Relaxed surfaces of Pd3Zn2 (Cmmm)

Miller indices refer to the conventional cell with roughly a = 20.2 Å, b = 4.0 Å, c = 3.5 Å. A slab's termination, or an adsorbate's site, needn't be the most stable one. Unless it was free, the lattice is the bulk crystal's, which may come from another functional.

A (311) slab (30 Pd and 20 Zn atoms), relaxed in r2SCAN with the first 18 atoms held:
50
Lattice="5.3135 0 0 0.4398 11.0209 0 0 0 25.9547" pbc="T T F"
Pd 2.064 4.78 11.02
Zn 4.721 4.802 11.029
Zn 1.032 2.315 11.476
Pd 3.689 2.496 11.544
Pd 0 0 11.987
Pd 2.657 0 11.987
Pd 2.064 8.524 12.431
Zn 4.721 8.706 12.499
Zn 1.032 6.219 12.946
Pd 3.689 6.241 12.954
Pd 5.313 3.867 13.444
Zn 2.657 3.889 13.452
Zn 4.281 1.402 13.899
Pd 1.625 1.583 13.967
Pd 1.032 10.108 14.411
Pd 3.689 10.108 14.411
Pd 5.313 7.612 14.854
Zn 2.657 7.793 14.923
Pd 1.712 1.715 7.144
Pd 4.366 1.754 7.141
Pd 0.866 10.296 7.738
Zn 3.542 10.548 7.666
Zn 5.133 7.982 8.078
Pd 2.472 8.055 8.248
Zn 1.47 5.705 8.557
Pd 4.089 5.675 8.707
Zn 3.147 3.224 8.893
Pd 0.501 3.42 9.066
Pd 2.07 0.95 9.604
Pd 4.723 0.969 9.579
Pd 4.202 9.457 9.994
Zn 1.528 9.626 10.114
Pd 0.469 7.153 10.532
Zn 3.118 7.148 10.553
Zn 4.268 5.328 15.323
Pd 1.616 5.348 15.381
Zn 0.58 2.997 15.818
Pd 3.231 2.997 15.856
Zn 2.153 0.53 16.224
Pd 4.799 0.706 16.349
Pd 1.91 9.16 16.924
Pd 4.58 9.121 17.014
Pd 3.283 6.748 17.196
Zn 0.633 6.946 17.365
Pd 4.988 4.528 17.645
Zn 2.291 4.497 17.826
Pd 1.277 2.16 18.115
Zn 3.958 2.271 18.304
Pd 3.392 11 18.517
Zn 0.725 10.735 18.56
